Relaxed structures: amorphous Al44Y23Hf19Si14 oxynitride with 8% N

A learned potential made each cell by melting and quenching, and DFT then relaxed it at 0 K.

A cell of the glass, with its volume free (Al16Hf7N5O54Si5Y9), relaxed in r2SCAN+rVV10:
96
Lattice="10.5604 0 0 0 10.5604 0 0 0 10.5604" pbc="T T T"
Al 0.258 1.843 0.263
Hf 7.294 8.616 0.749
Al 0.869 5.535 0.845
Y 1.149 8.895 0.785
O 8.212 10.336 0.772
Al 8.055 1.556 0.989
O 7.715 3.666 1.008
Hf 4.323 9.856 1.244
O 4.884 6.083 1.302
O 1.506 1.553 1.583
O 9.897 5.695 1.587
O 4.368 1.243 1.661
Y 5.691 3.202 1.702
O 9.658 2.076 1.853
N 7.544 6.947 1.947
O 2.075 5.78 2.232
N 2.98 8.518 2.193
Al 2.979 1.988 2.316
Al 3.612 6.816 2.285
O 3.386 3.673 2.388
O 9.976 8.213 2.43
O 5.931 9.142 2.434
O 7.04 1.659 2.543
Si 9.117 6.809 2.482
Y 8.827 3.975 2.882
Si 2.14 4.429 3.232
Al 6.371 6.262 3.218
Hf 0.353 1.497 3.391
N 0.71 3.617 3.526
O 6.501 4.504 3.481
O 9.15 0.261 3.649
O 0.993 10.008 3.59
O 4.647 6.849 3.771
Al 9.943 9.305 3.816
O 9.177 6.079 3.943
Al 2.493 9.109 3.88
Al 7.544 0.901 4.022
O 2.575 1.661 4.009
Hf 5.59 8.791 4.453
O 6.982 7.233 4.647
N 3.913 9.983 4.612
O 2.778 4.801 4.692
O 5.044 1.938 4.977
O 8.039 2.301 4.988
O 1.996 7.845 5.016
Si 3.716 1.02 5.111
O 7.009 10.086 5.105
O 0.135 1.789 5.423
O 9.483 8.593 5.352
Al 8.464 6.677 5.561
Y 1.691 3.169 5.846
Y 6.333 3.584 5.751
Y 3.649 6.379 5.917
O 7.964 5.065 6.215
Al 9.182 1.857 6.299
O 5.078 7.966 6.412
O 2.845 1.359 6.475
O 10.105 6.325 6.492
Hf 0.7 7.932 6.535
Al 8.048 9.475 6.48
O 9.026 0.273 6.971
O 4.518 4.484 7.065
O 7.987 7.786 7.194
Al 9.52 4.821 7.265
O 9.179 3.101 7.479
O 2.162 6.891 7.472
O 6.615 2.42 7.66
O 0.804 4.281 7.66
O 0.704 9.381 7.868
O 6.959 9.941 8.067
O 4.349 10.164 8.108
Hf 5.439 8.543 8.282
Y 2.282 0.29 8.532
Si 4.283 3.92 8.612
Hf 5.746 1.048 8.718
O 4.141 2.308 8.805
O 8.871 5.439 8.821
Al 8.294 7.064 8.821
Si 1.401 3.773 9.109
Al 2.572 6.431 9.092
Y 9.268 10.313 9.147
O 1.321 2.156 9.218
O 4.199 7.085 9.236
Y 7.841 3.496 9.31
N 2.87 4.613 9.263
O 5.554 4.477 9.576
O 6.68 7.147 9.602
O 8.963 8.245 9.936
O 9.151 1.865 10.015
Al 5.356 6.127 10.195
O 0.411 0.068 10.369
O 6.526 1.744 10.396
O 1.427 6.853 10.37
O 5.633 9.379 10.353
O 2.912 9.818 10.394
O 0.589 4.039 10.528

A cell of the glass, with its volume free (Al17Hf7N5O56Si6Y8), relaxed in r2SCAN+rVV10:
99
Lattice="10.6486 0 0 0 10.6486 0 0 0 10.6486" pbc="T T T"
Al 8.672 0.226 0.092
O 10.37 1.145 0.168
O 6.868 10.255 0.178
Al 1.168 0.069 0.257
Y 7.392 8.072 0.441
O 4.902 7.947 0.56
O 7.84 1.882 0.743
O 6.42 3.962 0.826
Al 3.754 0.911 0.873
O 9.185 4.405 1.089
O 0.484 9.109 1.241
O 9.319 7.224 1.395
O 2.573 4.882 1.542
Y 0.597 3.513 1.584
O 2.402 10.617 1.559
O 4.086 2.5 1.689
Hf 4.616 4.453 1.735
O 8.67 10.11 1.861
O 5.138 0.355 2.022
Al 6.882 10.492 2.078
O 2.544 7.655 2.327
Hf 7.855 3.352 2.399
O 6.579 8.763 2.508
Al 9.835 8.942 2.514
Hf 4.709 8.127 2.55
Al 1.928 9.305 2.651
O 4.972 6.183 2.84
Si 9.35 6.231 2.788
O 9.609 2.639 2.89
Al 5.246 1.825 3.029
N 0.133 5.336 3.109
O 7.997 5.354 3.149
O 7.07 1.21 3.341
O 1.56 2.643 3.345
O 5.878 3.493 3.253
Hf 2.018 6.085 3.501
O 3.502 9.475 3.647
O 0.466 9.7 3.597
O 9.347 7.636 3.728
O 3.484 4.425 3.927
O 3.904 1.724 4.29
Si 2.807 2.973 4.277
Al 8.305 1.328 4.695
Y 10.495 3.401 4.826
Y 5.722 5.189 4.785
Al 3.592 0.017 4.913
O 8.151 3.054 5.039
O 10.025 1.178 5.154
N 1.499 6.953 5.167
Al 0.416 10.435 5.199
O 5.517 7.214 5.612
O 2.106 3.233 5.73
O 2.089 10.495 5.748
Y 9.865 7.029 5.819
O 5.011 10.43 5.804
O 7.673 0.166 5.88
O 7.271 5.581 6.337
O 10.435 9.248 6.314
Si 6.234 0.333 6.632
O 4.784 4.071 6.569
N 10.058 4.743 6.71
Si 6.586 7.042 6.819
O 7.934 7.958 6.837
Y 2.011 8.34 6.797
O 6.164 1.923 6.948
Al 3.093 4.123 6.889
Y 8.029 3.773 7.072
O 2.451 5.511 7.622
Y 8.786 9.757 7.704
Al 5.133 2.875 7.996
O 0.322 7.383 8.007
O 6.386 10.162 8.044
O 3.692 8.357 8.114
O 3.303 2.849 8.233
Hf 0.583 5.379 8.21
O 5.973 6.847 8.313
O 0.683 2.056 8.355
O 6.357 3.982 8.76
O 8.576 1.063 8.92
Si 1.968 2.612 9.21
Al 9.895 2.096 9.345
O 8.819 3.641 9.389
Al 5.881 5.552 9.442
O 5.564 1.845 9.544
Al 5.76 0.103 9.564
O 1.483 9.5 9.63
O 10.006 5.988 9.811
N 1.39 4.071 9.856
Hf 3.34 8.533 9.917
N 9.076 9.121 9.869
Al 6.894 2.819 10.202
O 7.462 5.938 10.247
O 2.009 6.945 10.21
Hf 0.045 7.973 10.151
O 4.177 10.399 10.18
Si 8.825 5.05 10.327
O 2.32 1.556 10.408
O 4.384 5.215 10.354
Al 2.595 5.337 10.478

A cell of the glass, with its volume free (Al18Hf8N5O59Si5Y9), relaxed in r2SCAN+rVV10:
104
Lattice="10.775 0 0 0 10.775 0 0 0 10.775" pbc="T T T"
O 4.332 6.996 0.196
O 10.244 7.672 0.325
Hf 1.531 1.14 0.561
Y 6.749 6.891 0.609
O 7.707 3.577 0.701
Y 8.013 1.418 0.797
O 10.318 2.18 0.794
Al 0.543 3.728 0.941
Al 9.786 5.999 1.038
Hf 10.065 9.64 1.357
Al 5.879 9.618 1.666
Si 4.065 7.187 1.824
O 8.234 5.853 2.027
O 2.497 6.795 1.991
O 7.148 8.463 2.086
O 4.306 8.813 2.125
N 6.114 0.639 2.172
O 0.158 5.179 2.236
N 0.981 10.614 2.156
O 1.379 2.731 2.29
O 5.822 3.461 2.391
O 8.921 0.231 2.512
Al 7.497 4.172 2.453
O 5.281 6.399 2.531
O 3.643 1.819 2.791
Si 5.268 2.012 2.814
O 9.867 8.28 2.844
O 8.77 3.1 3.31
Y 2.808 9.931 3.282
Y 10.465 1.538 3.392
Al 2.605 3.136 3.514
O 3.092 4.831 3.59
Hf 1.323 5.823 3.738
Y 7.97 7.305 3.897
Hf 6.968 0.278 4.157
O 7.218 4.907 4.203
N 1.657 8.122 4.154
Al 10.761 8.787 4.236
O 5.543 1.982 4.477
O 1.016 3.847 4.61
Y 5.07 5.471 4.611
O 7.681 9.346 4.631
Al 8.755 4.171 4.745
O 9.755 5.622 4.705
O 5.043 10.356 4.69
O 10.652 10.409 4.908
O 2.575 0.199 5.128
O 3.069 2.719 5.326
O 3.879 7.258 5.296
Al 4.14 1.142 5.377
Si 2.343 7.629 5.63
O 9.868 8.052 5.555
O 7.998 1.093 5.652
O 6.364 7.114 5.652
O 0.567 1.792 5.907
Si 1.564 3.066 5.958
N 1.35 6.304 6.014
Al 1.115 0.148 6.081
Al 10.116 6.452 6.207
O 9.069 3.437 6.347
Y 8.864 9.843 6.404
Y 4.911 9.088 6.523
O 5.414 4.842 6.805
O 2.531 8.763 6.825
O 4.27 0.826 7.073
Al 8.127 2.067 7.181
O 8.543 6.682 7.225
O 6.936 9.462 7.296
N 1.37 3.662 7.545
Hf 6.535 6.558 7.54
O 6.467 2.481 7.672
Al 10.212 3.748 7.734
Al 1.409 5.744 7.745
O 0.696 10.366 7.735
O 10.395 5.487 7.835
Si 5.615 3.798 8.017
O 8.937 0.744 8.061
O 4.914 7.413 8.243
Al 1.669 8.982 8.354
O 9.307 9.057 8.534
O 0.755 7.46 8.564
O 4.246 3.224 8.75
O 4.927 9.84 8.733
O 8.98 3.214 8.846
Hf 4.709 1.026 9.002
O 6.534 4.76 9.019
O 2.563 5.492 9.046
Hf 9.467 7.115 9.033
Al 2.537 3.729 9.066
Al 10.044 10.587 9.063
Hf 7.16 9.736 9.249
O 7.374 7.621 9.336
Al 4.445 8.386 9.685
O 2.694 8.68 9.737
O 6.523 0.865 9.886
Al 8.013 4.198 9.897
O 3.258 0.851 10.33
O 8.599 5.78 10.348
O 0.467 10.532 10.33
O 1.831 3.108 10.535
Y 1.787 6.81 10.625
O 8.75 10.323 10.594
O 0.207 5.165 10.652
O 5.849 9.031 10.774

A cell of the glass, with its volume free (Al16Hf7N5O56Si6Y9), relaxed in r2SCAN+rVV10:
99
Lattice="10.7856 0 0 0 10.7856 0 0 0 10.7856" pbc="T T T"
O 8.61 5.216 0.127
Hf 9.332 0.499 0.206
O 9.683 2.607 0.159
O 8.335 9.523 0.322
Hf 7.857 3.376 0.368
Hf 1.596 8.009 0.402
O 0.096 6.637 0.475
Al 4.196 9.514 0.627
Si 4.027 1.396 0.801
O 7.62 1.356 0.85
O 5.814 8.844 0.813
Hf 0.941 2.867 0.863
O 2.448 9.908 0.857
O 4.851 2.771 1.105
Si 4.157 4.265 1.128
O 2.543 1.699 1.414
O 3.539 7.764 1.411
Al 7.284 9.098 1.688
O 4.584 0.231 1.807
O 2.692 4.391 1.821
O 5.307 5.234 1.801
O 0.426 8.988 1.991
Y 9.569 5.964 2.102
O 0.105 4.146 2.166
O 9.395 0.068 2.252
O 7.387 3.394 2.41
N 8.596 8.192 2.775
Si 9.885 9.374 2.864
O 6.853 10.241 2.949
Hf 7.62 1.367 2.997
Al 1.477 4.942 3.011
Y 1.898 10.723 2.979
Al 6.351 4.637 3.124
Al 4.153 7.835 3.126
O 0.571 6.422 3.306
O 5.918 7.735 3.295
O 7.627 5.821 3.407
Al 5.196 10.618 3.409
O 1.005 1.733 3.644
O 3.856 9.508 3.707
Si 7.416 7.407 3.831
O 3.157 6.744 4.033
O 5.797 1.345 4.067
O 10.557 9.87 4.286
O 5.247 4.144 4.383
O 8.775 1.532 4.493
O 2.033 4.324 4.552
Al 9.771 0.385 5.323
Hf 3.799 5.283 5.295
Y 1.037 7.109 5.31
Hf 1.522 2.457 5.398
O 7.7 7.621 5.37
N 3.025 1.114 5.672
O 9.912 5.6 5.829
Y 5.153 2.326 5.884
O 5.167 6.589 6.053
O 0.168 1.207 6.341
Al 8.896 6.957 6.418
O 10.3 7.972 6.474
O 8.856 10.317 6.538
O 1.995 9.249 6.552
O 3.721 3.764 6.677
O 2.523 6.261 6.749
O 6.478 4.101 6.942
Si 2.702 10.732 6.854
O 0.896 3.67 7.119
Al 10.198 4.621 7.209
O 6.971 1.661 7.264
Al 6.177 5.832 7.292
O 4.186 10.225 7.394
Y 3.807 7.891 7.491
O 9.049 3.319 7.658
O 7.856 6.22 7.697
Al 7.819 0.16 7.772
Si 7.437 3.133 7.827
Y 10.613 9.458 7.877
O 1.843 0.486 8.232
Y 0.139 2.093 8.53
Y 2.965 4.726 8.509
O 4.931 6.212 8.496
O 10.197 5.604 8.709
N 6.681 9.911 8.677
O 9.246 0.502 8.929
O 9.182 8.138 8.973
Al 4.971 10.285 8.981
O 7.026 3.279 9.381
Al 8.66 6.402 9.381
Al 7.659 8.775 9.648
O 2.108 6.576 9.695
O 4.132 8.742 9.661
O 1.115 9.211 9.686
N 1.28 3.809 9.942
Al 0.641 5.553 9.975
Al 2.057 10.746 10.024
N 3.97 0.564 10.123
O 7.168 7.138 10.113
O 4.133 4.739 10.396
O 0.632 0.961 10.598
Y 5.117 6.807 10.617

A cell of the glass, with its volume free (Al18Hf8N5O59Si5Y9), relaxed in r2SCAN+rVV10:
104
Lattice="10.8515 0 0 0 10.8515 0 0 0 10.8515" pbc="T T T"
O 1.371 3.647 0.152
O 0.444 1.128 0.278
Si 1.197 8.314 0.365
O 6.756 0.014 0.478
O 2.058 6.923 0.539
Si 1.691 2.109 0.608
O 10.517 7.83 0.678
O 4.865 1.744 0.819
Y 5.316 3.895 0.842
Al 8.44 4.188 0.896
Al 9.2 9.041 0.871
O 7.627 8.251 0.985
N 8.386 2.265 1.111
Y 0.413 5.377 1.078
O 7.03 5.166 1.224
Al 3.728 7.243 1.165
Al 9.906 0.839 1.328
O 1.817 9.286 1.533
O 4.901 8.572 1.574
Y 3.625 10.808 1.564
O 4.38 5.692 1.797
O 2.302 1.721 2.052
Hf 6.56 1.248 2.21
O 9.948 10.057 2.168
O 9.476 4.544 2.342
Y 6.382 6.968 2.57
O 10.501 1.866 2.679
O 1.465 4.905 2.878
O 5.211 0.035 2.967
O 6.009 3.035 2.991
O 3.041 7.426 2.988
Al 9.013 2.664 3.077
Al 1.993 8.763 3.23
Hf 3.366 5.505 3.589
N 7.896 1.237 3.751
O 2.669 10.245 3.804
Al 8.991 5.338 3.892
O 8.03 6.764 3.924
Al 10.065 9.606 3.865
O 0.475 8.335 4.005
Y 1.248 1.36 4.097
O 8.398 9.448 4.23
O 8.442 3.801 4.448
O 5.108 5.824 4.494
O 5.907 8.409 4.547
O 2.937 3.738 4.571
Al 1.072 4.495 4.6
O 10.455 5.576 4.756
O 10.362 0.106 4.958
Hf 6.884 2.631 5.009
Y 4.6 10.331 4.955
Al 8.489 0.191 5.238
O 0.377 3.034 5.229
O 1.927 6.071 5.201
Al 7.764 8.143 5.232
O 5.211 1.557 5.34
Al 0.271 7.093 5.305
Al 5.29 7.146 5.635
O 2.694 1.282 5.805
O 9.519 7.82 5.933
Hf 4.027 3.036 6.157
O 8.194 1.668 6.261
O 7.499 9.879 6.45
O 6.856 7.123 6.49
O 3.798 7.486 6.474
O 5.921 3.712 6.641
Al 2.469 6.306 6.944
Y 9.943 2.788 7.053
O 0.764 7.289 7.055
O 2.91 4.522 7.204
O 4.944 9.862 7.191
Si 2.426 1.103 7.388
Si 10.054 7.887 7.527
Si 6.478 9.915 7.705
O 2.141 10.442 7.785
O 1.097 1.916 7.94
N 3.69 2.081 8.002
O 8.435 4.197 7.969
O 10.067 9.403 7.976
Al 6.697 3.985 8.247
Al 7.305 6.964 8.178
O 0.352 4.438 8.404
N 9.112 6.859 8.471
Y 3.347 8.809 8.535
O 2.912 6.618 8.638
O 6.565 0.334 8.718
O 6.099 5.688 8.694
O 9.428 1.567 8.83
O 6.667 8.598 8.777
Hf 2.191 3.59 8.933
Al 9.641 5.167 8.872
Y 0.176 0.007 9.115
Al 4.39 5.943 9.306
Hf 4.819 1.381 9.627
N 6.397 2.824 9.666
O 1.454 9.054 9.843
Hf 7.919 1.347 10.021
O 3.86 4.402 9.955
O 4.375 10.205 10.156
O 2.734 1.721 10.258
O 4.649 7.349 10.363
O 9.536 4.852 10.589
O 9.265 10.524 10.72
Hf 6.042 9.057 10.808

A cell of the glass, with its volume free (Al17Hf7N5O57Si5Y10), relaxed in r2SCAN+rVV10:
101
Lattice="10.868 0 0 0 10.868 0 0 0 10.868" pbc="T T T"
O 5.42 1.38 0.285
O 8.692 7.45 0.274
O 6.823 9.605 0.319
O 1.062 0.208 0.373
Al 5.282 8.769 0.462
O 8.75 2.208 0.656
O 0.49 2.622 0.679
Al 10.318 7.017 0.885
O 3.462 5.411 1.096
O 3.071 2.239 1.228
Hf 8.49 9.241 1.461
Al 1.527 1.474 1.602
Al 4.686 1.996 1.81
O 5.847 3.366 1.847
O 10.232 5.597 1.816
O 1.823 9.005 1.798
N 4.608 8.112 1.991
Y 9.793 3.501 2.101
O 10.12 8.162 2.251
Al 3.751 5.963 2.723
O 9.287 10.571 2.66
Al 3.157 8.667 2.837
O 7.496 8.03 2.855
Si 6.346 4.298 3.119
O 7.928 4.584 3.064
O 5.601 5.813 3.05
Al 5.841 7.621 3.187
O 4.584 1.048 3.298
N 1.309 1.064 3.4
Y 8.997 6.493 3.439
Y 0.418 9.726 3.484
O 9.533 1.993 3.71
O 2.74 7.143 3.706
O 0.473 3.933 3.856
O 3.428 4.81 4.086
O 2.975 9.834 4.121
O 7.097 10.512 4.242
Al 8.772 0.49 4.288
Al 2.906 0.767 4.332
Al 0.249 2.292 4.417
N 5.82 3.471 4.512
Hf 6.044 1.353 4.827
O 5.443 8.232 4.79
O 10.529 6.863 4.855
O 3.27 2.458 5.026
Si 4.243 3.78 5.013
Y 1.393 5.519 4.991
O 9.776 10.177 5.231
Al 6.898 9.086 5.291
O 7.888 1.571 5.603
O 8.028 7.768 5.745
Y 3.257 8.331 5.842
O 1.011 8.97 5.868
O 2.353 0.578 6.201
O 0.012 2.118 6.187
Hf 10.068 8.226 6.25
N 5.092 0.959 6.502
O 4.174 3.962 6.65
O 0.295 4.739 6.746
O 8.484 5.375 6.943
O 2.419 6.589 6.855
O 6.682 9.708 6.943
Y 0.429 0.04 7.054
Hf 3.343 2.012 7.146
O 5.773 6.137 7.183
Al 7.354 6.757 7.165
Y 8.103 2.812 7.355
Si 5.27 10.413 7.371
O 4.056 9.408 7.47
Al 0.354 3.087 7.68
Si 9.959 5.373 7.671
Al 5.177 4.722 7.947
O 9.601 9.533 7.855
O 2.041 3.162 8.11
N 10.431 7.002 8.052
O 6.297 3.395 8.329
O 9.799 3.926 8.516
O 0.126 1.537 8.712
Hf 1.653 6.791 8.685
O 7.654 7.623 8.682
O 1.143 9.321 8.826
O 5.671 10.834 8.944
Y 7.742 10.009 9.016
O 8.296 1.349 9.076
O 3.563 1.426 9.203
Al 10.35 8.632 9.235
O 4.178 4.93 9.405
O 1.254 5.233 9.688
Si 4.601 0.539 10.043
O 3.043 7.562 10.034
Al 7.373 6.718 10.19
Y 2.446 3.613 10.309
Hf 10.104 1.189 10.431
O 7.457 5.033 10.426
Y 7.019 3.015 10.487
O 9.519 9.956 10.469
Al 4.153 6.26 10.576
O 5.671 7.201 10.558
O 0.441 7.794 10.555
Hf 1.985 9.305 10.702
O 4.011 10.031 10.751
